Relaxed structures from a DFT study of ZnEt2 adsorbed on β-Si3N4(0001) with 6.0 OH and 6.0 NH per nm²

They can include metastable forms and reference structures, such as a clean host or a free molecule. Learned potentials proposed many of the starting structures, and made any amorphous part.

A slab (C4H46N60O9Si45Zn), relaxed in r2SCAN+rVV10 with the first 60 atoms held:
165
Lattice="13.1581 0 0 -6.5791 11.3953 0 0 0 32" pbc="T T F"
H 10.907 0.976 5
H 6.859 1.361 5
H 1.971 1.461 5
H 4.328 4.775 5
H 0.28 5.159 5
H 8.55 5.26 5
H -2.251 8.573 5
H 6.859 8.957 5
H 1.971 9.058 5
H 4.546 1.866 5.36
H -0.657 2.727 5.36
H 9.268 3.005 5.359
H -2.033 5.664 5.36
H 5.922 6.525 5.36
H 2.689 6.803 5.359
H 4.546 9.463 5.36
H -0.657 10.323 5.36
H -3.89 10.602 5.359
N 8.772 0 6.197
Si 10.487 0.212 6.197
Si 7.731 1.379 6.197
Si 1.52 2.207 6.197
N -0.203 2.392 6.197
N 4.609 2.426 6.197
N 8.752 2.779 6.197
N 2.193 3.798 6.197
Si 3.908 4.011 6.197
Si 1.152 5.177 6.197
Si 8.099 6.006 6.197
N -1.97 6.225 6.197
N 6.376 6.191 6.197
N 2.173 6.577 6.197
N -4.386 7.597 6.197
Si -2.672 7.809 6.197
Si 7.731 8.975 6.197
Si 1.52 9.804 6.197
N -0.203 9.989 6.197
N 4.609 10.023 6.197
N -4.406 10.375 6.197
N 4.386 0 7.649
N 10.985 1.02 7.649
N 1.97 1.372 7.649
N 6.782 1.406 7.649
Si 5.059 1.591 7.649
Si -1.152 2.42 7.649
Si 9.251 3.586 7.649
N -2.193 3.799 7.649
N 4.406 4.818 7.649
N 0.203 5.205 7.649
N 8.549 5.171 7.649
Si -1.52 5.389 7.649
Si 5.427 6.218 7.649
Si 2.672 7.384 7.649
N 4.386 7.597 7.649
N -2.173 8.617 7.649
N 1.97 8.969 7.649
N 6.782 9.003 7.649
Si 5.059 9.188 7.649
Si -1.152 10.017 7.649
Si -3.908 11.183 7.649
N 8.772 0 9.119
Si 10.493 0.197 9.099
Si 7.741 1.391 9.097
Si 1.508 2.212 9.098
N -0.218 2.397 9.101
N 4.615 2.414 9.096
N 8.769 2.79 9.099
N 2.194 3.803 9.124
Si 3.914 3.999 9.098
Si 1.159 5.192 9.099
Si 8.084 6.006 9.099
N -1.964 6.206 9.1
N 6.357 6.191 9.101
N 2.184 6.592 9.102
N -4.384 7.593 9.115
Si -2.664 7.795 9.101
Si 7.738 8.98 9.097
Si 1.501 9.808 9.098
N -0.223 9.995 9.1
N 4.614 10.005 9.101
N -4.4 10.387 9.097
N 6.801 1.434 10.548
N 6.793 8.982 10.539
N 4.383 0.006 10.648
N 10.997 0.994 10.55
N 1.961 1.389 10.551
Si 5.08 1.584 10.554
Si -1.164 2.403 10.564
Si 9.246 3.603 10.563
N 4.416 4.795 10.553
N 0.219 5.226 10.553
N 8.515 5.168 10.55
Si -1.504 5.389 10.566
Si 5.414 6.209 10.565
Si 2.661 7.41 10.564
N -2.163 8.59 10.552
N 1.939 8.978 10.55
Si 5.081 9.181 10.563
Si -1.174 10.004 10.564
Si -3.918 11.196 10.561
N -2.19 3.797 10.665
N 4.38 7.596 10.664
N -4.434 10.318 11.916
Si 10.471 0.217 12.016
Si 7.731 1.362 12.016
Si 1.54 2.212 12.007
N -0.162 2.421 11.975
N 4.566 2.44 11.962
N 8.762 2.733 11.97
Si 3.89 4.014 12.008
Si 1.15 5.167 12.015
Si 8.112 6.008 12.02
N -2.014 6.246 11.969
N 6.4 6.21 11.984
N 2.172 6.539 11.969
Si -2.696 7.831 12.027
Si 7.735 8.952 12.007
Si 1.527 9.823 12.014
N -0.174 10.026 11.964
N 4.571 10.041 11.965
N 8.772 0.005 12.142
N 8.767 7.584 12.138
N 2.191 3.805 12.165
H 4.103 1.804 12.61
H 9.534 2.635 12.629
H -0.47 3.144 12.624
H -2.481 5.626 12.631
H 6.117 6.951 12.628
H -0.493 10.718 12.64
H 2.926 6.486 12.652
H 4.146 9.42 12.653
H -4.024 10.627 12.789
H 11.853 1.383 13.243
H 6.022 1.972 13.235
H 8.449 4.221 13.236
H 5.266 5.245 13.194
O 10.932 1.087 13.32
O 2.092 1.312 13.262
O 6.749 1.334 13.32
O 4.376 4.862 13.328
O 0.18 5.13 13.332
O 8.63 5.172 13.322
H -0.556 5.762 13.255
H 1.84 8.063 13.292
O -2.218 8.649 13.349
O 6.782 8.911 13.329
H -1.307 8.968 13.276
O 2.033 9.011 13.331
H 6.076 9.573 13.308
H 4.343 7.515 13.859
H 2.061 1.742 14.125
C 4.419 7.673 14.941
H 3.406 2.632 15.09
H 0.811 3.104 15.11
H 4.44 8.758 15.096
H 5.396 7.288 15.241
H 2.316 7.461 15.412
Zn 3.145 5.079 15.581
C 3.271 7.006 15.696
C 2.875 3.181 15.879
C 1.395 2.773 15.976
H 1.248 1.691 16.095
H 3.385 2.893 16.804
H 0.922 3.24 16.841
H 3.372 7.23 16.765

A slab (C4H46N60O9Si45Zn), relaxed in r2SCAN+rVV10 with the first 60 atoms held:
165
Lattice="13.1581 0 0 -6.5791 11.3953 0 0 0 32" pbc="T T F"
H 10.907 0.976 5
H 6.859 1.361 5
H 1.971 1.461 5
H 4.328 4.775 5
H 0.28 5.159 5
H 8.55 5.26 5
H -2.251 8.573 5
H 6.859 8.957 5
H 1.971 9.058 5
H 4.546 1.866 5.36
H -0.657 2.727 5.36
H 9.268 3.005 5.359
H -2.033 5.664 5.36
H 5.922 6.525 5.36
H 2.689 6.803 5.359
H 4.546 9.463 5.36
H -0.657 10.323 5.36
H -3.89 10.602 5.359
N 8.772 0 6.197
Si 10.487 0.212 6.197
Si 7.731 1.379 6.197
Si 1.52 2.207 6.197
N -0.203 2.392 6.197
N 4.609 2.426 6.197
N 8.752 2.779 6.197
N 2.193 3.798 6.197
Si 3.908 4.011 6.197
Si 1.152 5.177 6.197
Si 8.099 6.006 6.197
N -1.97 6.225 6.197
N 6.376 6.191 6.197
N 2.173 6.577 6.197
N -4.386 7.597 6.197
Si -2.672 7.809 6.197
Si 7.731 8.975 6.197
Si 1.52 9.804 6.197
N -0.203 9.989 6.197
N 4.609 10.023 6.197
N -4.406 10.375 6.197
N 4.386 0 7.649
N 10.985 1.02 7.649
N 1.97 1.372 7.649
N 6.782 1.406 7.649
Si 5.059 1.591 7.649
Si -1.152 2.42 7.649
Si 9.251 3.586 7.649
N -2.193 3.799 7.649
N 4.406 4.818 7.649
N 0.203 5.205 7.649
N 8.549 5.171 7.649
Si -1.52 5.389 7.649
Si 5.427 6.218 7.649
Si 2.672 7.384 7.649
N 4.386 7.597 7.649
N -2.173 8.617 7.649
N 1.97 8.969 7.649
N 6.782 9.003 7.649
Si 5.059 9.188 7.649
Si -1.152 10.017 7.649
Si -3.908 11.183 7.649
N 8.772 -0.001 9.114
Si 10.491 0.198 9.097
Si 7.74 1.39 9.097
Si 1.503 2.209 9.095
N -0.221 2.397 9.099
N 4.614 2.409 9.101
N 8.765 2.791 9.099
N 2.193 3.798 9.123
Si 3.914 3.997 9.1
Si 1.161 5.19 9.099
Si 8.083 6.008 9.098
N -1.964 6.208 9.101
N 6.357 6.196 9.101
N 2.188 6.589 9.1
N -4.386 7.597 9.118
Si -2.665 7.796 9.099
Si 7.74 8.987 9.098
Si 1.504 9.806 9.098
N -0.221 9.993 9.101
N 4.614 10.006 9.101
N -4.391 10.387 9.1
N 10.992 0.997 10.545
N 1.944 1.374 10.544
N 6.801 1.427 10.548
N 8.521 5.176 10.548
N 1.942 8.971 10.548
Si 5.082 1.589 10.566
Si -1.167 2.405 10.562
Si 9.244 3.607 10.561
N 4.411 4.795 10.552
N 0.222 5.226 10.551
Si -1.499 5.385 10.564
Si 5.413 6.204 10.566
Si 2.666 7.403 10.565
N -2.164 8.592 10.551
N 6.801 9.028 10.551
Si 5.08 9.188 10.567
Si -1.162 10.001 10.567
Si -3.909 11.2 10.561
N 4.389 0.001 10.664
N -2.194 3.8 10.659
N 4.387 7.6 10.667
Si 10.469 0.227 12.012
Si 7.737 1.361 12.01
Si 1.529 2.219 12.002
N -0.167 2.417 11.957
N 4.575 2.45 11.967
N 8.757 2.738 11.966
Si 3.892 4.018 12.021
Si 1.15 5.157 12.021
Si 8.116 6.016 12.015
N -2.01 6.241 11.969
N 6.412 6.216 11.971
N 2.18 6.528 11.968
Si -2.687 7.816 12.017
Si 7.732 8.956 12.018
Si 1.537 9.815 12.013
N -0.167 10.012 11.973
N 4.58 10.051 11.976
N -4.395 10.333 11.975
N -4.386 7.597 12.138
N 2.194 11.394 12.118
N 2.192 3.794 12.162
H 9.523 2.65 12.634
H -2.469 5.62 12.636
H 2.945 6.445 12.636
H 6.104 6.923 12.639
H 4.113 9.433 12.64
H -3.613 10.217 12.623
H -0.478 10.712 12.648
H 4.173 1.828 12.668
H -0.498 3.078 12.658
H 1.892 0.386 13.139
O 10.865 1.104 13.329
O 2.032 1.343 13.29
O 6.799 1.299 13.337
H 8.45 4.242 13.258
O 4.339 4.888 13.329
O 0.175 5.129 13.327
H 5.26 5.188 13.274
O 8.643 5.191 13.321
H -0.55 5.771 13.261
H 1.869 8.047 13.266
O -2.247 8.68 13.327
O 6.757 8.918 13.325
H -1.332 8.997 13.286
O 2.071 8.994 13.319
H 6.033 9.56 13.262
H 11.801 1.319 13.426
H 6.088 1.952 13.377
H 4.213 0.098 14.067
H 4.823 2.373 15.02
H 0.108 3.059 15.038
C 4.492 0.216 15.121
H -0.065 0.473 15.063
H -1.039 11.307 15.205
C 4.252 1.649 15.616
Zn 2.373 2.139 15.621
H -2.683 10.881 15.675
C -0.277 1.108 15.932
C 0.477 2.444 15.868
H 11.795 1.233 15.978
H 4.648 1.751 16.631
H 0.015 0.524 16.808
H 0.275 3.026 16.772

A slab (C4H46N60O9Si45Zn), relaxed in r2SCAN+rVV10 with the first 60 atoms held:
165
Lattice="13.1581 0 0 -6.5791 11.3953 0 0 0 32" pbc="T T F"
H 10.907 0.976 5
H 6.859 1.361 5
H 1.971 1.461 5
H 4.328 4.775 5
H 0.28 5.159 5
H 8.55 5.26 5
H -2.251 8.573 5
H 6.859 8.957 5
H 1.971 9.058 5
H 4.546 1.866 5.36
H -0.657 2.727 5.36
H 9.268 3.005 5.359
H -2.033 5.664 5.36
H 5.922 6.525 5.36
H 2.689 6.803 5.359
H 4.546 9.463 5.36
H -0.657 10.323 5.36
H -3.89 10.602 5.359
N 8.772 0 6.197
Si 10.487 0.212 6.197
Si 7.731 1.379 6.197
Si 1.52 2.207 6.197
N -0.203 2.392 6.197
N 4.609 2.426 6.197
N 8.752 2.779 6.197
N 2.193 3.798 6.197
Si 3.908 4.011 6.197
Si 1.152 5.177 6.197
Si 8.099 6.006 6.197
N -1.97 6.225 6.197
N 6.376 6.191 6.197
N 2.173 6.577 6.197
N -4.386 7.597 6.197
Si -2.672 7.809 6.197
Si 7.731 8.975 6.197
Si 1.52 9.804 6.197
N -0.203 9.989 6.197
N 4.609 10.023 6.197
N -4.406 10.375 6.197
N 4.386 0 7.649
N 10.985 1.02 7.649
N 1.97 1.372 7.649
N 6.782 1.406 7.649
Si 5.059 1.591 7.649
Si -1.152 2.42 7.649
Si 9.251 3.586 7.649
N -2.193 3.799 7.649
N 4.406 4.818 7.649
N 0.203 5.205 7.649
N 8.549 5.171 7.649
Si -1.52 5.389 7.649
Si 5.427 6.218 7.649
Si 2.672 7.384 7.649
N 4.386 7.597 7.649
N -2.173 8.617 7.649
N 1.97 8.969 7.649
N 6.782 9.003 7.649
Si 5.059 9.188 7.649
Si -1.152 10.017 7.649
Si -3.908 11.183 7.649
N 8.772 -0.001 9.115
Si 10.491 0.199 9.098
Si 7.74 1.39 9.098
Si 1.503 2.21 9.094
N -0.222 2.398 9.098
N 4.615 2.409 9.101
N 8.765 2.791 9.099
N 2.193 3.798 9.123
Si 3.914 3.996 9.1
Si 1.161 5.19 9.099
Si 8.083 6.008 9.098
N -1.964 6.208 9.1
N 6.357 6.195 9.101
N 2.188 6.589 9.1
N -4.386 7.597 9.118
Si -2.665 7.796 9.099
Si 7.74 8.987 9.098
Si 1.505 9.806 9.098
N -0.221 9.993 9.101
N 4.614 10.006 9.101
N -4.391 10.386 9.099
N 10.993 0.996 10.549
N 1.943 1.373 10.542
N 6.802 1.427 10.55
N 8.521 5.175 10.549
N 1.943 8.972 10.548
Si 5.082 1.589 10.566
Si -1.168 2.406 10.561
Si 9.244 3.606 10.562
N 4.412 4.793 10.553
N 0.222 5.226 10.551
Si -1.499 5.385 10.563
Si 5.413 6.203 10.567
Si 2.666 7.403 10.564
N -2.163 8.592 10.551
N 6.801 9.028 10.55
Si 5.08 9.187 10.566
Si -1.161 10.001 10.567
Si -3.908 11.2 10.559
N 4.39 0.001 10.664
N -2.195 3.8 10.658
N 4.387 7.599 10.666
Si 10.473 0.227 12.018
Si 7.737 1.36 12.014
Si 1.527 2.22 11.998
N -0.168 2.421 11.956
N 4.573 2.447 11.969
N 8.758 2.737 11.968
Si 3.891 4.017 12.022
Si 1.151 5.158 12.021
Si 8.116 6.016 12.016
N -2.01 6.241 11.97
N 6.412 6.215 11.971
N 2.182 6.528 11.967
Si -2.687 7.815 12.017
Si 7.733 8.955 12.017
Si 1.538 9.816 12.015
N -0.166 10.014 11.973
N 4.579 10.048 11.975
N -4.393 10.331 11.973
N 8.776 -0.001 12.126
N -4.385 7.597 12.138
N 2.191 3.793 12.162
H 9.522 2.652 12.638
H -2.47 5.62 12.636
H 2.947 6.445 12.636
H 6.103 6.921 12.64
H 4.112 9.429 12.639
H -3.611 10.214 12.621
H -0.477 10.713 12.649
H 4.161 1.825 12.662
H -0.495 3.084 12.656
H 1.889 0.376 13.116
O 10.881 1.093 13.338
O 2.031 1.333 13.278
O 6.789 1.303 13.336
H 8.448 4.244 13.263
O 4.338 4.887 13.329
O 0.176 5.135 13.326
H 5.26 5.184 13.277
O 8.643 5.192 13.322
H -0.551 5.774 13.255
H 1.867 8.046 13.267
O -2.248 8.679 13.327
O 6.757 8.919 13.323
H -1.333 8.997 13.29
O 2.071 8.993 13.32
H 6.032 9.56 13.256
H 11.81 1.35 13.407
H 6.072 1.951 13.353
H 4.19 0.077 14.08
H 0.098 3.093 14.952
C 4.434 0.158 15.147
H 4.683 2.323 15.144
H -1.088 11.289 15.247
H -0.172 1.416 15.41
Zn 2.226 1.992 15.627
C 4.119 1.556 15.693
C 0.322 2.347 15.726
H -2.724 10.775 15.65
H 4.475 1.63 16.726
H -1.342 2.953 17.02
C -0.258 2.808 17.064
H 0.181 3.756 17.383
H -0.064 2.084 17.859

A slab (C4H46N60O9Si45Zn), relaxed in r2SCAN+rVV10 with the first 60 atoms held:
165
Lattice="13.1581 0 0 -6.5791 11.3953 0 0 0 32" pbc="T T F"
H 10.907 0.976 5
H 6.859 1.361 5
H 1.971 1.461 5
H 4.328 4.775 5
H 0.28 5.159 5
H 8.55 5.26 5
H -2.251 8.573 5
H 6.859 8.957 5
H 1.971 9.058 5
H 4.546 1.866 5.36
H -0.657 2.727 5.36
H 9.268 3.005 5.359
H -2.033 5.664 5.36
H 5.922 6.525 5.36
H 2.689 6.803 5.359
H 4.546 9.463 5.36
H -0.657 10.323 5.36
H -3.89 10.602 5.359
N 8.772 0 6.197
Si 10.487 0.212 6.197
Si 7.731 1.379 6.197
Si 1.52 2.207 6.197
N -0.203 2.392 6.197
N 4.609 2.426 6.197
N 8.752 2.779 6.197
N 2.193 3.798 6.197
Si 3.908 4.011 6.197
Si 1.152 5.177 6.197
Si 8.099 6.006 6.197
N -1.97 6.225 6.197
N 6.376 6.191 6.197
N 2.173 6.577 6.197
N -4.386 7.597 6.197
Si -2.672 7.809 6.197
Si 7.731 8.975 6.197
Si 1.52 9.804 6.197
N -0.203 9.989 6.197
N 4.609 10.023 6.197
N -4.406 10.375 6.197
N 4.386 0 7.649
N 10.985 1.02 7.649
N 1.97 1.372 7.649
N 6.782 1.406 7.649
Si 5.059 1.591 7.649
Si -1.152 2.42 7.649
Si 9.251 3.586 7.649
N -2.193 3.799 7.649
N 4.406 4.818 7.649
N 0.203 5.205 7.649
N 8.549 5.171 7.649
Si -1.52 5.389 7.649
Si 5.427 6.218 7.649
Si 2.672 7.384 7.649
N 4.386 7.597 7.649
N -2.173 8.617 7.649
N 1.97 8.969 7.649
N 6.782 9.003 7.649
Si 5.059 9.188 7.649
Si -1.152 10.017 7.649
Si -3.908 11.183 7.649
N 8.771 0 9.118
Si 10.491 0.198 9.098
Si 7.74 1.391 9.099
Si 1.504 2.209 9.098
N -0.221 2.397 9.1
N 4.613 2.407 9.101
N 8.765 2.792 9.101
N 2.192 3.799 9.121
Si 3.913 3.996 9.099
Si 1.161 5.19 9.097
Si 8.084 6.008 9.099
N -1.966 6.206 9.101
N 6.359 6.194 9.098
N 2.187 6.589 9.098
N -4.386 7.597 9.118
Si -2.665 7.795 9.099
Si 7.741 8.988 9.098
Si 1.504 9.807 9.098
N -0.222 9.993 9.101
N 4.614 10.007 9.098
N -4.392 10.389 9.101
N 10.995 0.992 10.55
N 4.416 4.791 10.55
N 1.942 8.973 10.547
N 6.801 9.028 10.548
N 1.942 1.378 10.551
N 6.8 1.427 10.551
Si 5.08 1.586 10.565
Si -1.167 2.403 10.562
Si 9.241 3.604 10.568
N 0.221 5.232 10.551
N 8.521 5.175 10.552
Si -1.503 5.383 10.564
Si 5.413 6.203 10.56
Si 2.671 7.407 10.557
N -2.161 8.587 10.552
Si 5.081 9.184 10.56
Si -1.164 9.999 10.566
Si -3.914 11.203 10.565
N 10.964 3.797 10.661
N 4.389 7.598 10.651
N -2.193 11.394 10.664
Si 10.47 0.215 12.015
Si 7.733 1.358 12.019
Si 1.534 2.221 12.017
N -0.168 2.421 11.966
N 4.566 2.444 11.969
N 8.755 2.734 11.973
Si 3.894 4.021 12.02
Si 1.166 5.169 12.007
Si 8.107 6.018 12.017
N -2.012 6.234 11.979
N 6.406 6.223 11.965
N 2.197 6.534 11.96
Si -2.69 7.814 12.019
Si 7.731 8.957 12.016
Si 1.537 9.811 12.017
N -0.167 10.011 11.971
N 4.567 10.035 11.964
N -4.401 10.333 11.971
N -4.387 7.597 12.137
N 2.193 11.392 12.138
N 2.192 3.803 12.153
H 4.113 1.824 12.64
H -0.504 3.105 12.643
H -2.485 5.613 12.639
H 2.963 6.448 12.628
H 6.097 6.929 12.633
H 4.108 9.414 12.631
H -3.633 10.241 12.636
H -0.472 10.721 12.637
H 9.509 2.669 12.658
H -0.595 5.77 13.164
H 1.861 0.441 13.252
O 10.922 1.06 13.332
O 6.755 1.309 13.324
O 2.051 1.39 13.323
H 11.836 1.379 13.291
H 6.039 1.961 13.276
H 8.446 4.261 13.309
O 4.35 4.886 13.324
O 0.18 5.194 13.312
H 5.269 5.19 13.264
O 8.616 5.214 13.336
H 1.866 8.041 13.275
O -2.235 8.682 13.324
O 6.752 8.914 13.32
H -1.317 8.987 13.261
O 2.066 8.988 13.323
H 6.027 9.556 13.257
H 11.029 3.659 13.921
C -2.03 3.947 14.979
H -2.313 5.009 15.004
H 2.209 5.872 15.124
H 2.283 3.336 15.315
H 9.103 3.279 15.507
Zn -0.14 3.921 15.45
H 10.353 2.07 15.777
C 10.143 3.139 15.825
C 1.706 3.944 16.02
C 2.287 5.36 16.087
H 3.349 5.357 16.354
H 1.769 5.981 16.822
H 10.19 3.434 16.876
H 1.806 3.451 16.993

The free adsorbate (C4H10Zn), relaxed in r2SCAN+rVV10:
15
C4H10Zn
Zn 0.07 -0.002 0.195
C -1.569 -2.415 0.35
C -0.121 -1.922 0.242
H -1.628 -3.508 0.373
H -2.056 -2.051 1.257
H -2.177 -2.08 -0.493
H 0.348 -2.336 -0.657
H 0.468 -2.306 1.082
C 1.449 2.418 -0.687
C 0.258 1.919 0.14
H 1.382 2.099 -1.73
H 1.515 3.51 -0.69
H 2.399 2.042 -0.3
H 0.337 2.286 1.169
H -0.673 2.345 -0.251
